Relaxed structures: I-4 BAsO4(100) on P-4m2 InGaP2(112) [zincblende (110)]

3 cells of BAsO4(100) on 2 of InGaP2(112), with [011] along [11-1]; the film is strained by +3.7% and −4.0% in the plane and +0.8% along its normal. The learned potential PET-MAD placed the film on the substrate, for up to three pairs of terminations. DFT then relaxed up to 6 Å on each side of the interface, with the rest of the substrate held and the rest of the film rigid, and the same atoms of each slab alone.

The strained slab of I-4 BAsO4(100) alone (27 As, 27 B and 108 O atoms), relaxed in r2SCAN+rVV10:
162
Lattice="0 8.0219 0 -11.2703 0 0 0 0 34.56" pbc="T T F"
O -9.383 0.353 6.956
O -5.626 3.026 6.954
O -1.869 5.699 6.952
O -1.229 0.358 7.618
O -8.744 3.034 7.621
O -4.985 5.707 7.621
As -9.42 1.494 8.066
As -5.663 4.168 8.064
As -1.906 6.841 8.061
B -0.955 1.351 8.516
B -8.471 4.025 8.518
B -4.712 6.699 8.519
O -11.016 1.951 8.691
O -7.259 4.621 8.688
O -3.5 7.296 8.69
O -2.014 1.797 9.305
O -9.533 4.469 9.306
O -5.774 7.143 9.305
O -8.527 1.35 9.536
O -4.768 4.027 9.533
O -1.014 6.698 9.532
O -5.229 1.718 9.809
O -1.474 4.394 9.809
O -8.989 7.065 9.81
B -8.602 0.293 10.501
As -5.752 0.299 10.541
B -4.843 2.969 10.498
As -1.997 2.975 10.54
As -9.511 5.646 10.541
B -1.088 5.644 10.5
O -7.295 0.227 11.208
O -3.539 2.902 11.21
O -11.053 5.574 11.21
O -9.617 0.487 11.559
O -5.856 3.162 11.558
O -2.102 5.835 11.559
O -0.915 2.656 11.791
O -8.428 5.33 11.791
O -4.669 8.005 11.791
O -1.434 0.376 12.089
O -8.948 3.05 12.09
O -5.19 5.724 12.091
As -9.519 1.625 12.798
B -1.052 1.601 12.808
B -8.566 4.275 12.808
As -5.762 4.298 12.798
B -4.809 6.95 12.808
As -2.005 6.973 12.797
O -11.042 1.584 13.533
O -7.285 4.258 13.533
O -3.529 6.932 13.533
O -2.089 1.819 13.813
O -9.602 4.493 13.813
O -5.846 7.167 13.813
O -8.437 1.334 14.057
O -4.68 4.008 14.057
O -0.923 6.682 14.057
O -5.213 1.727 14.318
O -1.456 4.401 14.318
O -8.97 7.075 14.318
B -8.569 0.272 15.048
As -5.763 0.299 15.042
B -4.812 2.946 15.048
As -2.006 2.973 15.042
As -9.52 5.646 15.042
B -1.056 5.62 15.048
O -7.285 0.247 15.773
O -3.529 2.921 15.773
O -11.042 5.595 15.773
O -9.602 0.482 16.054
O -5.846 3.156 16.054
O -2.089 5.83 16.054
O -0.923 2.671 16.298
O -8.437 5.345 16.298
O -4.68 8.019 16.298
O -1.456 0.39 16.559
O -8.97 3.064 16.559
O -5.213 5.738 16.559
As -9.52 1.635 17.283
B -1.056 1.609 17.289
B -8.569 4.283 17.289
As -5.763 4.309 17.283
B -4.812 6.957 17.289
As -2.006 6.983 17.283
O -11.042 1.584 18.014
O -7.285 4.258 18.014
O -3.529 6.932 18.014
O -2.089 1.819 18.294
O -9.602 4.493 18.294
O -5.846 7.167 18.294
O -8.437 1.334 18.538
O -4.68 4.008 18.538
O -0.923 6.682 18.538
O -5.213 1.727 18.8
O -1.456 4.401 18.8
O -8.97 7.075 18.8
B -8.569 0.272 19.529
As -5.763 0.299 19.524
B -4.812 2.946 19.529
As -2.006 2.973 19.524
As -9.52 5.646 19.524
B -1.056 5.62 19.529
O -7.285 0.247 20.255
O -3.529 2.921 20.255
O -11.042 5.595 20.255
O -9.602 0.482 20.535
O -5.846 3.156 20.535
O -2.089 5.83 20.535
O -0.923 2.671 20.779
O -8.437 5.345 20.779
O -4.68 8.019 20.779
O -1.456 0.39 21.04
O -8.97 3.064 21.04
O -5.213 5.738 21.04
As -9.52 1.635 21.764
B -1.056 1.609 21.77
B -8.569 4.283 21.77
As -5.763 4.309 21.764
B -4.812 6.957 21.77
As -2.006 6.983 21.764
O -11.048 1.567 22.486
O -7.291 4.241 22.486
O -3.534 6.915 22.486
O -2.097 1.83 22.787
O -9.611 4.504 22.787
O -5.854 7.178 22.787
O -8.431 1.332 23.019
O -4.674 4.006 23.019
O -0.917 6.679 23.019
O -5.216 1.733 23.378
O -1.46 4.407 23.378
O -8.973 7.08 23.378
As -5.786 0.29 24.032
As -2.029 2.964 24.032
As -9.543 5.638 24.032
B -8.595 0.316 24.073
B -4.839 2.99 24.073
B -1.082 5.664 24.073
O -7.295 0.257 24.77
O -3.538 2.931 24.77
O -11.052 5.605 24.77
O -9.609 0.613 25.053
O -5.853 3.287 25.053
O -2.096 5.961 25.053
O -0.911 2.587 25.271
O -8.425 5.261 25.271
O -4.668 7.935 25.271
O -1.769 0.477 25.901
O -9.282 3.151 25.901
O -5.526 5.825 25.901
B -0.832 1.449 26.062
B -8.346 4.123 26.062
B -4.589 6.797 26.062
As -9.404 1.494 26.519
As -5.648 4.168 26.519
As -1.891 6.841 26.519
O -11.084 1.41 26.978
O -7.327 4.084 26.978
O -3.57 6.758 26.978
O -8.327 1.079 27.621
O -4.57 3.753 27.621
O -0.814 6.427 27.621
